Relaxed structures: AuSr on amorphous HfO2

The learned potential PET-MAD made the oxide and the electrode by melting and quenching. DFT then relaxed the atoms toward forces of 0.1 eV/Å.

A periodic stack of oxide and electrode (Au17Hf42O84Sr16), relaxed in r2SCAN:
159
Lattice="10.5 0 0 0 10.5 0 0 0 24.7101" pbc="T T T"
Hf 4.144 5.672 0.303
Hf 5.44 10.39 0.297
O 8.955 2.843 0.503
O 1.296 2.03 0.881
O 7.068 9.027 0.864
Hf 7.109 6.96 1.101
O 0.479 7.702 1.301
O 8.993 0.44 1.491
O 0.758 4.621 1.541
O 3.56 4.128 1.629
O 5.666 5.719 1.68
O 4.59 9.287 1.763
O 3.223 6.65 1.897
O 6.167 0.935 1.96
Hf 0.007 9.594 2.008
O 8.779 6.431 2.317
Hf 2.039 3.178 2.453
O 1.942 9.839 2.5
Hf 0.217 6.17 2.713
Hf 9.133 2.058 2.843
Hf 7.017 9.653 2.928
O 6.742 7.652 3.013
Hf 3.334 8.364 2.996
O 3.231 1.675 3.224
Hf 4.354 5.235 3.288
O 9.091 8.899 3.271
O 5.685 3.657 3.411
Hf 5.223 1.701 3.513
O 0 0.551 3.582
O 0.268 3.03 3.606
O 7.978 0.797 3.929
O 1.328 7.446 3.884
O 8.234 3.439 4.038
O 2.561 4.434 4.042
O 5.359 10.266 4.198
O 4.337 7.059 4.27
Hf 1.909 0.444 4.382
Hf 8.265 7.161 4.378
O 9.831 5.684 4.53
O 2.856 9.276 4.887
O 7.393 9.047 5.05
Hf 6.676 3.945 5.321
Hf 9.185 10.305 5.326
O 5.975 1.982 5.444
O 4.664 4.75 5.372
O 6.862 6.119 5.442
Hf 9.861 3.71 5.48
O 2.424 1.865 5.714
Hf 1.257 8.119 5.804
O 9.614 8.112 5.815
O 0.727 10.081 5.893
O 9.8 1.762 6.017
Hf 2.905 3.728 6.03
Hf 6.044 10.309 6.123
Hf 4.776 6.718 6.242
O 8.214 3.926 6.633
O 1.057 4.199 6.606
O 2.813 7.122 6.698
O 5.481 8.495 6.931
O 7.88 0.05 6.973
Sr 1.096 1.248 7.762
Au 4.532 1.614 7.927
Sr 8.123 8.135 7.954
Au 4.468 4.465 8.237
Sr 7.631 2.224 8.37
Sr 1.607 5.666 8.63
Sr 3.815 8.973 8.728
Au 0.654 8.583 9.029
Au 6.003 0.111 10.251
Au 4.325 6.281 10.355
Au 6.68 7.955 10.72
Au 1.628 0.018 10.755
Sr 3.902 2.433 10.841
Au 7.097 2.168 11.702
Sr 10.262 2.501 12.088
Sr 6.744 5.23 12.197
Sr 9.607 8.457 12.44
Sr 4.158 8.944 12.381
Sr 2.166 5.704 12.654
Au 9.608 5.408 13.467
Au 1.775 0.331 13.577
Au 8.196 0.431 13.654
Au 2.251 2.987 14.268
Au 8.049 3.279 14.527
Au 4.691 6.729 14.514
Au 1.856 8.21 14.533
Au 6.49 8.863 14.477
Sr 5.517 1.405 14.891
Au 4.579 4.188 15.5
Sr 10.121 1.289 15.806
Sr 7.236 5.922 16.283
Sr 1.844 5.582 16.401
Sr 4.302 8.431 17.077
O 5.773 1.463 17.516
O 8.838 0.211 17.872
Hf 4.605 3.039 17.975
O 6.317 9.04 18.227
O 0.385 4.87 18.272
O 3.16 4.55 18.542
O 8.134 6.575 18.474
O 5.386 6.657 18.498
Hf 6.967 0.328 18.678
Hf 1.541 3.328 18.924
O 3.198 1.999 19.039
Hf 10.403 10.461 19.082
O 0.09 1.976 19.279
O 5.699 4.073 19.328
O 1.922 10.006 19.275
Hf 9.645 5.823 19.503
Hf 6.805 7.642 19.618
O 10.269 8.434 19.642
Hf 4.175 5.823 19.833
O 5.362 0.396 20.236
O 7.635 1.64 20.158
O 8.9 4.083 20.216
Hf 1.763 8.149 20.275
Hf 3.414 0.462 20.416
O 7.554 9.464 20.507
Hf 6.999 3.456 20.686
O 1.248 3.547 20.907
O 10 0.268 20.998
O 0.316 6.145 21.115
O 8.361 6.961 21.085
O 5.42 7.13 21.09
O 3.391 9.094 21.123
O 2.849 6.657 21.181
Hf 10.005 2.385 21.304
O 3.751 4.365 21.582
Hf 9.32 8.797 21.641
Hf 6.778 0.486 21.939
O 5.756 2.38 22.012
O 2.835 1.292 22.146
O 0.857 8.611 22.089
Hf 1.821 5.167 22.158
O 7.28 4.64 22.277
O 8.276 2.167 22.489
O 9.967 4.012 22.704
Hf 4.306 7.969 22.654
Hf 9.022 5.852 22.78
O 8.337 10.031 22.914
Hf 4.026 2.905 22.952
O 5.454 9.714 22.98
O 0.27 1.69 23.254
O 9.415 7.719 23.424
O 2.874 6.641 23.643
O 2.286 3.78 23.695
O 0.516 5.814 23.79
Hf 7.216 3.488 23.934
O 2.738 9.213 23.925
Hf 2.029 0.613 24.025
Hf 1.019 7.872 24.027
Hf 9.052 0.85 24.226
O 6.873 1.252 24.182
O 5.251 3.978 24.197
O 5.425 7.077 24.18
O 3.906 1.27 24.502
Hf 0.364 3.635 24.506
O 7.989 5.401 24.526
O 0.292 9.956 24.634

A periodic stack of oxide and electrode (Au17Hf42O84Sr16), relaxed in r2SCAN:
159
Lattice="10.5 0 0 0 10.5 0 0 0 24.4004" pbc="T T T"
O 6.792 8.481 0.003
Hf 7.462 0.071 0.315
Hf 5.079 3.095 0.307
O 9.395 7.327 0.251
O 4.292 1.114 0.456
O 6.774 1.981 0.527
Hf 2.732 7.118 0.714
O 1.078 5.439 0.797
O 9.293 9.602 1.08
O 3.786 8.908 1.179
O 9.529 2.95 1.687
O 3.543 3.216 1.722
Hf 5.513 8.085 1.738
O 2.014 0.611 1.761
Hf 10.204 0.899 1.808
O 6.842 6.463 1.767
O 6.498 9.865 2.034
O 5.883 3.814 2.121
O 3.971 6.284 2.154
O 1.5 7.923 2.175
Hf 9.942 7.953 2.25
Hf 0.195 4.465 2.272
Hf 3.72 1.224 2.409
Hf 7.521 2.454 2.448
O 9.4 5.916 2.554
Hf 4.158 4.584 3.169
O 0.148 9.925 3.257
O 8.675 0.978 3.496
O 1.82 4.723 3.455
O 8.362 8.147 3.49
O 6.025 1.331 3.659
O 0.597 2.192 3.668
Hf 7.556 6.113 3.71
O 8.183 4.023 3.939
O 5.831 8.104 3.855
Hf 1.911 9.053 3.889
Hf 7.309 9.938 3.943
O 3.59 10.267 3.921
O 3.601 2.434 4.157
O 0.422 7.357 4.294
O 5.74 5.268 4.372
O 3.05 7.64 4.895
Hf 10.243 0.736 5.038
Hf 1.812 3.077 5.01
Hf 1.672 6.123 5.305
Hf 4.722 1.06 5.395
O 3.31 4.74 5.411
O 8.621 6.282 5.437
O 8.804 9.793 5.518
Hf 4.792 8.402 5.616
O 0.896 9.545 5.638
O 6.206 10.094 5.623
O 0.41 4.446 5.721
Hf 8.82 4.05 5.826
Hf 9.723 7.984 6.003
O 9.08 2.086 6.092
O 1.361 1.587 6.157
Hf 5.263 4.722 6.356
O 3.913 10.041 6.516
O 4.958 2.605 6.624
O 5.267 6.856 6.703
O 7.144 4.32 6.832
O 0.846 6.974 6.863
Sr 7.856 0.445 7.58
Sr 1.925 10.335 7.876
Au 8.917 8.273 8.6
Sr 6.021 6.985 9.075
Sr 5.148 2.81 9.236
Sr 0.98 6.745 9.284
Au 10.037 10.162 10.248
Au 3.512 8.517 10.263
Au 7.901 1.623 10.439
Au 3.244 0.839 10.6
Au 8.539 6.772 10.929
Sr 0.604 2.63 11.307
Au 0.535 5.984 12.171
Sr 5.843 10.193 12.2
Au 4.349 2.8 12.354
Sr 7.407 3.968 12.44
Sr 3.556 5.833 12.37
Sr 1.594 9.472 12.578
Au 8.976 0.402 12.773
Au 6.281 7.027 12.861
Sr 9.073 7.599 13.905
Au 10.168 4.12 13.997
Au 2.205 2.769 14.166
Au 4.056 8.461 14.346
Au 1.62 7.068 14.643
Au 7.194 1.284 14.853
Au 3.139 0.445 15.459
Sr 10.246 1.307 15.477
Au 7.992 4.796 15.532
Sr 5.022 3.505 15.57
Sr 6.158 7.555 16.446
Sr 1.13 4.641 16.671
Sr 2.17 8.617 17.447
Hf 6.984 1.296 17.636
O 8.958 1.529 17.618
O 6.479 9.794 17.584
O 5.048 2.195 17.776
O 1.365 2.359 17.84
Hf 3.181 1.483 18.036
Hf 8.039 4.896 18.162
O 4.461 7.777 18.348
O 4.798 4.801 18.36
O 9.994 4.79 18.486
O 1.993 5.909 18.609
O 7.169 6.597 18.679
O 0.561 10.237 18.667
O 7.207 3.221 18.824
O 3.506 10.261 18.889
Hf 10.409 1.562 18.975
Hf 5.31 9.499 19.121
Hf 3.81 6.149 19.349
O 9.492 7.54 19.444
O 6.356 0.763 19.7
Hf 5.306 3.349 19.739
Hf 0.331 6.001 19.895
O 3.521 2.326 19.961
O 1.525 7.921 20.114
Hf 10.275 9.198 20.247
O 9.188 0.491 20.374
Hf 7.722 7.128 20.562
O 0.819 2.172 20.696
O 6.218 8.651 20.706
O 3.771 4.623 20.82
O 8.807 5.386 20.795
O 6.161 5.091 20.879
O 1.204 4.862 21.273
O 4.071 7.178 21.289
Hf 7.419 0.954 21.454
O 6.282 2.651 21.541
Hf 2.466 3.13 21.59
O 8.779 8.593 21.696
O 0.746 9.801 21.925
O 8.756 2.515 21.995
Hf 7.658 4.184 22.04
Hf 2.226 7.971 22.03
O 0.27 7.128 22.246
Hf 0.033 1.509 22.486
Hf 4.705 5.519 22.499
O 6.793 6.832 22.466
O 2.376 1.402 22.688
Hf 5.528 8.603 22.675
O 3.639 9.355 22.708
O 6.28 10.488 22.833
O 8.816 0.239 23.11
O 0.72 3.296 23.164
O 3.857 3.78 23.199
Hf 0.461 5.294 23.22
O 2.518 6.241 23.21
Hf 9.989 8.952 23.42
O 8.904 5.041 23.503
O 6.307 4.624 23.691
O 1.559 8.594 24.026
Hf 2.591 0.063 24.125
O 4.744 7.022 24.074
O 0.5 0.529 24.258
Hf 7.583 6.426 24.303

A periodic stack of oxide and electrode (Au17Hf42O84Sr16), relaxed in r2SCAN:
159
Lattice="10.5 0 0 0 10.5 0 0 0 24.5103" pbc="T T T"
Hf 0.706 4.454 0.145
Hf 8.352 6.879 0.103
Hf 2.757 10.18 0.061
O 1.143 0.999 0.274
O 6.378 0.779 0.356
O 4.555 5.366 0.676
O 10.04 6.097 0.724
Hf 5.876 9.33 0.885
O 9.397 8.585 0.965
O 7.473 5.205 1.219
O 1.986 6.164 1.212
Hf 0.709 7.789 1.429
Hf 10.087 1.558 1.516
O 8.008 2.265 1.612
O 2.421 3.643 1.562
O 4.116 0.05 1.719
O 4.694 2.613 1.711
O 7.165 7.703 1.663
O 10.161 3.618 1.797
O 1.936 9.35 1.784
O 4.686 7.957 1.937
Hf 5.788 6.179 2.054
Hf 6.189 1.489 2.427
O 6.838 10.06 2.598
Hf 8.361 4.104 2.708
O 1.136 1.665 2.781
Hf 8.549 8.913 2.89
O 9.564 0.173 3.009
Hf 3.151 1.872 2.993
Hf 2.58 5.258 2.972
O 10.316 7.834 3.242
Hf 3.46 9.111 3.238
O 4.437 5.659 3.466
O 2.386 7.421 3.552
O 6.899 5.497 3.716
O 6.807 2.994 3.781
O 4.876 1.013 3.968
O 9.337 5.231 4.026
O 2.467 0.154 4.175
O 3.548 3.383 4.297
O 9.369 2.597 4.374
Hf 0.432 0.783 4.542
O 1.353 5.237 4.485
O 8.054 8.141 4.692
Hf 5.431 4.466 4.915
Hf 0.886 7.564 5.034
O 4.48 8.822 5.056
O 1.295 2.449 5.33
Hf 8.128 6.257 5.312
Hf 10.449 4.103 5.487
O 0.307 9.464 5.47
Hf 7.791 2.381 5.713
O 6.943 0.566 5.794
Hf 5.009 0.179 5.86
O 6.179 6.092 6.067
O 10.046 6.544 6.148
O 3.884 5.051 6.219
O 6.021 3.198 6.339
O 8.511 4.277 6.349
Hf 2.841 3.252 6.354
Hf 4.307 7.157 6.485
O 2.325 7.624 6.491
O 3.606 1.385 6.721
Sr 8.596 9.505 6.868
O 1.21 4.151 7.136
Au 5.516 8.933 8.165
Sr 2.485 9.865 8.15
Sr 6.667 4.795 8.349
Sr 0.948 6.274 8.298
Au 3.912 6.287 9.254
Sr 9.724 2.14 9.446
Au 8.185 7.407 9.38
Au 10.315 9.424 9.728
Au 7.529 10.217 9.889
Au 4.657 0.287 10.359
Au 9.558 5.198 10.384
Au 6.737 2.427 10.459
Sr 5.549 7.809 11.239
Sr 3.966 3.466 11.427
Au 0.769 3.392 11.893
Sr 1.838 0.236 12.153
Sr 1.573 6.406 12.364
Sr 7.748 4.666 12.742
Sr 6.698 0.485 12.936
Au 4.758 5.868 13.61
Au 6.802 7.815 14.202
Au 0.839 8.755 14.388
Au 0.127 4.317 14.535
Au 5.865 2.961 14.606
Au 3.764 1.1 14.709
Au 8.611 2.3 14.763
Au 8.774 9.811 14.897
Sr 3.855 8.432 15.479
Sr 3.196 4.15 15.582
Sr 0.784 1.075 15.928
Sr 9.151 6.753 16.14
Sr 6.998 0.945 17.077
O 0.57 6.855 17.753
O 3.962 4.525 17.88
O 3.584 8.004 17.964
O 0.792 3.01 18.124
O 8.968 5.036 18.157
O 6.244 6.544 18.208
O 0.543 10.435 18.203
O 8.802 8.495 18.477
Hf 0.488 4.968 18.611
O 5.907 9.758 18.597
O 6.411 2.953 18.72
Hf 0.302 8.46 18.839
Hf 7.192 4.957 19.032
Hf 4.068 6.288 18.962
O 3.562 1.091 19.123
Hf 4.336 3.021 19.229
Hf 0.193 1.532 19.29
Hf 7.026 8.191 19.286
Hf 3.955 9.576 19.299
O 8.727 1.478 19.376
O 2.275 5.643 19.653
O 1.989 9.008 20.115
O 5.229 4.947 20.21
O 7.72 6.452 20.34
O 4.949 7.825 20.255
Hf 7.192 2.089 20.535
O 0.004 4.668 20.494
O 10.433 7.516 20.606
O 2.958 3.236 20.658
O 1.048 1.673 21.046
O 5.232 2.123 20.973
O 7.587 3.95 20.979
O 7.213 9.092 21.194
O 4.328 10.106 21.271
Hf 9.313 6.054 21.619
Hf 3.31 1.392 21.653
Hf 1.952 4.765 21.681
O 10.215 10.085 21.872
Hf 1.208 8.54 21.953
O 2.401 6.771 22.087
Hf 5.44 8.615 22.146
O 7.734 1.136 22.236
Hf 5.951 4.949 22.212
O 2.072 10.417 22.603
O 3.935 4.626 22.696
O 5.184 6.764 22.835
Hf 8.517 9.653 22.771
O 0.25 5.273 22.859
O 9.429 7.753 22.91
Hf 0.344 1.39 22.962
O 7.762 5.758 22.989
O 1.75 3.095 23.193
O 3.779 1.53 23.622
O 6.133 3.426 23.561
O 6.981 8.66 23.78
O 9.668 2.862 23.894
Hf 3.267 6.487 23.923
O 4.419 9.145 23.891
Hf 7.607 2.138 24.029
O 1.786 8.273 24.03
O 9.159 0.479 24.224
Hf 3.779 3.441 24.435

A periodic stack of oxide and electrode (Au17Hf42O84Sr16), relaxed in r2SCAN:
159
Lattice="10.5 0 0 0 10.5 0 0 0 24.06" pbc="T T T"
O 8.842 8.443 0.064
O 4.699 0.371 0.226
Hf 5.636 4.443 0.278
Hf 3.136 1.791 0.495
Hf 3.435 7.073 0.468
Hf 7.317 7.179 0.67
O 1.225 1.122 0.814
O 9.24 6.195 1.149
O 7.163 10.391 1.082
O 9.014 2.928 1.184
O 5.42 7.818 1.175
O 1.703 6.334 1.324
O 0.547 9.212 1.315
O 3.161 8.837 1.509
O 4.169 5.491 1.584
O 6.883 5.418 1.821
Hf 7.287 1.877 1.894
Hf 9.128 9.543 1.887
Hf 5.074 9.739 1.932
O 2.778 3.083 2.026
O 5.565 3.185 2.028
Hf 8.939 4.664 2.369
O 3.45 0.679 2.451
O 7.853 8.114 2.555
Hf 2.402 4.947 2.747
Hf 1.817 9.94 2.765
O 0.306 4.028 2.942
O 8.79 0.699 2.952
O 5.924 0.954 3.233
O 7.853 3.206 3.395
Hf 5.36 5.156 3.384
Hf 4.183 2.461 3.579
O 10.283 9.086 3.681
O 5.261 8.955 3.838
O 0.99 0.907 4.038
O 8.582 5.752 4.082
O 3.536 6.038 4.122
O 2.478 8.825 4.282
Hf 0.68 2.817 4.456
O 0.861 6.115 4.476
Hf 7.613 7.652 4.477
O 2.552 3.594 4.595
O 5.618 3.711 4.789
Hf 9.505 0.102 4.904
O 5.982 6.637 4.947
O 7.721 9.6 5.093
Hf 5.697 0.053 5.197
O 4.083 1.226 5.219
O 9.432 2.072 5.345
Hf 4.094 7.775 5.272
Hf 0.871 8.019 5.31
Hf 7.501 3.007 5.367
Hf 9.692 5.579 5.809
Hf 2.332 5.361 5.934
O 9.106 7.504 5.908
O 6.831 1.406 6.146
O 0.483 4.029 6.107
O 0.232 9.725 6.299
O 4.669 9.307 6.435
O 8.156 4.453 6.596
O 3.91 6.306 6.791
O 0.762 6.541 6.971
Sr 2.898 0.39 7.23
Sr 5.83 5.145 7.67
Au 2.959 3.522 8.231
Sr 9.665 8.504 8.271
Sr 10.3 3.406 8.515
Sr 2.46 6.681 8.871
Au 5.143 2.085 9.227
Au 7.897 1.631 9.295
Au 7.251 6.82 9.918
Au 1.895 9.477 10.038
Au 7.657 9.595 10.32
Au 9.955 6.055 10.386
Au 4.704 5.968 10.877
Sr 2.998 2.749 11.332
Sr 4.774 9.281 11.294
Sr 7.193 3.705 11.404
Sr 10.202 0.536 11.649
Au 10.469 3.784 11.9
Sr 1.837 6.584 12.548
Sr 8.153 7.648 12.738
Au 7.338 0.425 12.827
Au 4.59 4.512 13.268
Au 5.039 7.537 13.954
Au 1.797 3.705 14.1
Au 6.327 2.531 14.249
Au 9.966 9.54 14.52
Sr 9.369 2.778 14.818
Au 1.345 1.032 15.043
Au 3.343 5.668 15.486
Sr 6.41 5.341 15.81
Sr 2.589 8.683 15.798
Sr 7.028 10.1 15.843
Sr 3.809 2.483 16.188
O 8.764 1.395 16.8
Hf 10.415 0.081 17.313
O 0.625 8.727 17.341
O 8.038 4.375 17.467
O 5.885 2.519 18.005
O 3.693 8.06 18.023
Hf 7.898 2.535 18.151
O 5.786 5.795 18.222
O 6.282 9.582 18.205
O 1.618 5.829 18.287
Hf 3.806 6.048 18.264
O 3.608 0.831 18.403
O 3.288 3.916 18.427
O 8.531 7.472 18.444
Hf 0.121 7.189 18.545
O 8.977 10.18 18.761
Hf 7.668 5.679 19.05
Hf 4.439 9.599 19.032
Hf 1.18 3.975 19.104
O 0.818 0.554 19.174
O 9.95 2.751 19.167
Hf 4.446 2.504 19.402
O 9.81 5.383 19.373
Hf 7.544 8.905 19.613
O 7.609 1.692 20.018
O 0.728 7.826 20.202
Hf 9.567 0.967 20.312
O 2.496 2.685 20.437
O 3.797 6.356 20.469
O 7.047 7.016 20.468
O 2.937 9.266 20.515
Hf 2.211 0.672 20.639
O 4.378 0.844 20.74
O 7.732 4.388 20.657
O 5.592 8.993 20.665
O 1.172 4.64 20.949
O 5.168 3.456 21.036
O 8.549 9.803 21.218
Hf 9.65 4.749 21.431
Hf 2.286 7.486 21.352
Hf 6.942 2.698 21.726
O 0.479 0.644 21.765
Hf 5.6 6.987 21.875
O 9.181 2.576 22.005
O 9.626 6.54 22.113
Hf 3 4.182 22.176
O 6.485 0.766 22.343
Hf 4.721 10.114 22.349
O 3.932 8.119 22.689
O 2.733 0.284 22.763
O 2.106 5.963 22.861
O 4.471 5.579 22.986
O 1.215 8.224 23.004
O 6.454 8.53 23.006
Hf 7.847 9.98 23.085
O 1.798 2.951 23.235
O 6.829 5.918 23.247
O 10.283 4.511 23.436
Hf 0.893 10.103 23.531
O 4.2 3.178 23.55
O 6.914 3.023 23.732
Hf 10.311 2.516 23.761
Hf 0.172 6.522 23.814
O 9.482 0.449 23.915

A periodic stack of oxide and electrode (Au17Hf42O84Sr16), relaxed in r2SCAN:
159
Lattice="10.5 0 0 0 10.5 0 0 0 24.9333" pbc="T T T"
Hf 5.91 4.266 0.024
Hf 2.107 5.117 0.223
Hf 1.029 1.75 0.256
O 7.772 5.555 0.621
Hf 10.369 8.893 0.672
Hf 7.729 1.484 0.765
O 9.612 2.356 0.777
O 5.734 2.352 0.946
O 1.271 10.412 1.138
O 10.452 5.075 1.215
O 8.996 10.249 1.337
O 1.452 7.974 1.618
O 6.783 7.686 1.759
O 4.012 9.836 1.879
O 6.673 0.089 2.002
O 5.587 4.956 1.96
O 1.236 2.73 2.14
O 2.34 5.577 2.084
O 7.744 3.184 2.249
O 9.539 7.774 2.196
Hf 9.766 3.489 2.566
Hf 7.307 5.865 2.644
Hf 7.997 9.064 2.788
Hf 2.248 9.463 2.791
Hf 5.603 3.159 2.931
Hf 0.659 6.442 2.918
O 3.989 1.771 3.032
Hf 5.241 0.172 3.413
O 9.19 5.291 3.392
O 1.438 0.565 3.76
Hf 2.315 2.776 3.793
O 7.71 7.229 4.131
O 4.012 3.948 4.161
O 1.563 8.039 4.15
O 6.313 1.796 4.311
O 9.374 2.412 4.275
O 1.1 4.526 4.263
O 6.658 4.493 4.346
O 9.139 9.904 4.326
O 6.56 9.481 4.424
O 3.815 9.598 4.446
Hf 10.468 0.845 5.037
Hf 8.997 6.224 5.293
O 5.059 6.758 5.517
O 1.42 2.358 5.615
Hf 7.652 2.887 5.574
Hf 4.942 4.815 5.66
Hf 0.793 8.094 5.996
Hf 4.47 8.516 5.98
Hf 7.854 9.572 5.982
O 8.906 4.377 6.254
O 8.354 1.053 6.425
Hf 1.269 4.288 6.428
O 8.988 7.924 6.46
O 0.309 10.035 6.506
O 6.033 3.467 6.726
O 3.199 4.649 6.747
O 0.515 6.19 6.798
O 2.71 8.095 6.814
O 6.064 9.288 6.995
Sr 9.872 1.011 8.574
Sr 4.472 3.022 8.618
Sr 9.23 5.869 8.664
Sr 2.623 6.533 8.79
Au 1.034 3.621 9.115
Sr 6.194 9.222 9.411
Au 9.671 8.834 10.144
Au 5.309 5.643 10.317
Sr 2.092 0.031 11.014
Au 7.668 7.132 11.123
Au 5.197 1.197 11.226
Au 0.085 2.521 11.382
Sr 7.642 4.062 12.071
Sr 3.315 3.793 12.191
Sr 4.718 7.681 12.714
Sr 0.355 7.164 12.759
Sr 8.12 10.447 12.805
Au 0.458 1.104 13.763
Au 2.326 9.504 13.777
Au 0.613 4.135 13.868
Au 7.843 7.057 13.863
Au 4.895 0.053 14.057
Au 6.015 2.52 14.342
Au 8.832 2.672 14.621
Au 2.778 5.779 14.655
Sr 5.709 5.366 15.609
Au 9.342 8.509 15.702
Au 6.513 8.794 15.743
Sr 2.814 2.363 15.796
Au 0.995 10.291 16.163
Sr 9.361 5.403 16.295
Sr 3.56 8.521 16.519
Sr 8.117 0.886 17.063
O 7.079 5.856 17.504
O 0.359 6.423 18.003
Hf 0.083 8.413 18.158
O 2.725 2.274 18.301
Hf 6.938 7.68 18.415
O 6.617 2.291 18.582
O 8.973 4.355 18.643
O 4.926 7.771 18.634
Hf 1.858 0.498 18.826
O 4.844 4.353 18.944
O 2.001 8.821 18.905
O 10.28 10.477 18.927
Hf 6.932 4.368 19.012
O 8.829 8.197 19.13
O 7.013 10.005 19.071
O 3.922 10.411 19.084
Hf 0.109 5.123 19.481
Hf 5.606 1.006 19.675
Hf 3.23 3.62 19.749
O 2.223 5.433 19.936
O 0.821 3.254 19.952
O 6.857 6.302 20.048
Hf 3.749 8.515 19.972
Hf 8.787 10.087 20.304
O 4.348 2.266 20.846
O 1.728 0.75 20.885
O 7.242 3.935 20.987
O 0.028 6.256 21.11
O 9.291 1.414 21.196
O 10.492 9.032 21.22
O 6.84 0.895 21.256
O 4.807 9.345 21.473
O 4.356 6.279 21.603
O 2.502 7.966 21.625
Hf 0.51 2.349 21.712
Hf 6.352 5.708 21.89
Hf 1.98 5.93 21.925
O 8.18 9.09 21.917
O 2.466 3.768 21.983
Hf 7.776 2.488 22.351
Hf 1.481 9.756 22.357
Hf 9.612 7.613 22.546
O 9.572 3.493 22.568
O 6.329 7.716 22.626
Hf 6.458 9.895 22.675
O 5.685 3.759 22.876
Hf 3.985 2.707 22.987
O 8.166 5.988 23.011
Hf 4.245 7.712 23.105
O 0.687 0.943 23.3
O 5.056 0.964 23.309
O 0.349 5.971 23.534
O 0.512 8.617 23.676
O 3.075 9.4 23.73
O 7.637 0.799 23.787
O 2.822 6.442 23.8
O 5.464 6.108 24.155
O 7.702 3.333 24.282
O 1 3.59 24.322
Hf 9.478 4.659 24.303
O 8.768 8.152 24.409
O 5.584 9.058 24.439
O 2.972 1.642 24.549
O 3.814 4.035 24.675
Hf 7.011 7.325 24.693
Hf 4.147 0.057 24.894

A periodic stack of oxide and electrode (Au17Hf42O84Sr16), relaxed in r2SCAN:
159
Lattice="10.5 0 0 0 10.5 0 0 0 23.8221" pbc="T T T"
Hf 2.931 2.125 0.016
O 6.897 0.916 0.108
O 6.586 4.787 0.133
O 9.63 0.291 0.163
Hf 8.53 5.528 0.216
O 1.599 5.981 0.287
O 8.767 3.448 0.796
O 4.503 8.518 0.811
Hf 5.326 10.366 0.797
O 4.795 2.649 0.996
Hf 6.862 2.793 1.044
Hf 5.922 6.938 1.085
O 10.05 8.215 1.199
O 7.073 8.94 1.224
O 4.086 5.931 1.39
O 2.087 8.288 1.385
Hf 0.632 10.008 1.367
O 10.018 5.442 1.546
O 3.201 0.332 1.686
Hf 0.234 3.514 1.831
O 2.423 3.032 1.895
O 7.703 6.47 2.014
O 0.521 1.452 2.263
Hf 0.946 6.705 2.261
Hf 4.17 4.205 2.419
O 6.19 4.336 2.567
Hf 8.556 8.27 2.609
O 5.581 0.031 2.718
O 9.286 10.167 2.687
Hf 3.498 8.929 2.839
O 7.261 2.13 2.98
O 5.197 7.741 3.142
O 1.196 4.843 3.276
Hf 2.444 1.307 3.373
O 1.457 9.846 3.387
O 9.529 3.179 3.582
O 10.229 7.505 3.665
O 4.167 2.472 3.819
O 2.438 7.452 3.944
Hf 9.587 1.077 3.994
Hf 7.59 4.145 4.014
O 4.194 5.1 4.257
Hf 5.905 1.091 4.361
O 7.785 8.513 4.422
O 3.702 10.404 4.365
O 1.003 1.958 4.752
O 6.893 5.878 5.048
Hf 6.005 7.684 4.962
Hf 0.491 3.934 5.105
O 9.236 5.056 5.12
O 7.88 0.911 5.233
Hf 0.804 8.508 5.165
O 6.428 3.191 5.318
O 10.044 10.184 5.45
O 5.955 9.817 5.592
Hf 4.377 3.536 5.695
Hf 3.093 6.185 5.657
O 2.367 4.149 5.754
O 4.583 1.562 6.237
O 4.301 7.802 6.153
Hf 8.17 9.55 6.246
O 1.365 6.812 6.28
O 2.067 9.579 6.39
Hf 8.439 6.328 6.461
O 9.629 7.964 6.479
Hf 4.028 10.018 6.458
O 7.06 7.807 6.836
O 4.4 5.051 7.03
Sr 0.85 0.814 7.649
Sr 7.518 2.333 7.566
Au 10.226 3.762 7.774
Sr 5.378 7.098 8.586
Sr 0.53 7.333 8.65
Au 8.222 5.204 8.873
Au 8.707 10.129 8.933
Au 4.118 10.405 9.096
Sr 4.157 3.519 9.431
Au 2.827 6.108 10.464
Au 2.501 8.907 10.721
Au 7.062 3.661 10.764
Au 2.497 1.226 10.926
Sr 0.471 3.808 10.982
Sr 6.617 0.653 11.187
Au 5.16 5.518 11.798
Sr 8.131 6.639 11.828
Au 0.691 7 11.968
Sr 10.389 10.166 12.267
Au 8.684 2.784 12.851
Sr 4.663 8.227 13.047
Au 7.813 9.255 13.795
Au 5.893 0.675 14.197
Sr 2.907 0.97 14.34
Au 3.466 5.682 14.251
Au 1.794 8.264 14.326
Sr 6.082 3.98 14.377
Au 0.233 2.286 14.578
Sr 0.341 5.362 14.743
Au 7.364 6.737 14.835
Sr 8.235 1.684 16.067
Sr 9.882 8.648 16.493
O 2.62 0.706 16.763
O 7.197 3.744 16.905
O 10.242 6.148 17
Sr 4.553 7.118 17.068
Hf 1.174 2.068 17.309
Hf 8.032 5.724 17.332
O 7.802 7.706 17.504
O 5.175 9.485 17.854
O 9.844 1.858 18.001
O 1.743 3.845 18.027
O 4.377 2.468 18.22
O 6.162 5.612 18.24
Hf 3.836 0.427 18.348
O 2.656 6.51 18.525
Hf 7.068 9.311 18.509
Hf 5.945 3.669 18.565
Hf 0.828 5.643 18.64
O 9.227 9.888 18.918
O 2.049 1.448 19.129
O 9.218 5.213 19.123
Hf 8.754 1.264 19.637
O 2.829 9.5 19.566
O 7.481 3.01 19.669
O 6.827 0.417 19.771
Hf 2.798 3.137 19.865
O 0.62 7.377 19.853
O 4.873 7.522 20.215
Hf 2.898 7.583 20.235
O 4.593 4.068 20.317
O 7.86 8.149 20.25
O 4.342 0.946 20.435
O 1.341 4.495 20.43
Hf 9.86 8.757 20.512
Hf 8.618 4.372 20.761
O 9.677 2.637 21.002
O 0.54 10.472 21.039
O 6.921 5.409 21.237
Hf 2.646 0.11 21.357
Hf 6.413 7.45 21.442
Hf 6.059 0.873 21.646
O 8.495 0.451 21.686
O 2.146 2.142 21.669
O 2.581 6.281 21.792
O 2.833 8.75 22.137
Hf 5.256 4.478 22.243
O 6.291 2.787 22.263
Hf 10.427 1.325 22.438
O 9.72 5.141 22.371
O 9.618 8.457 22.392
O 6.296 9.408 22.362
Hf 1.365 4.764 22.469
O 4.26 0.724 22.948
O 3.358 3.969 22.94
O 5.005 6.589 22.895
O 7.507 7.198 23.295
Hf 8.219 9.46 23.327
O 1.587 0.472 23.478
Hf 3.102 7.264 23.545
O 0.807 3.071 23.648
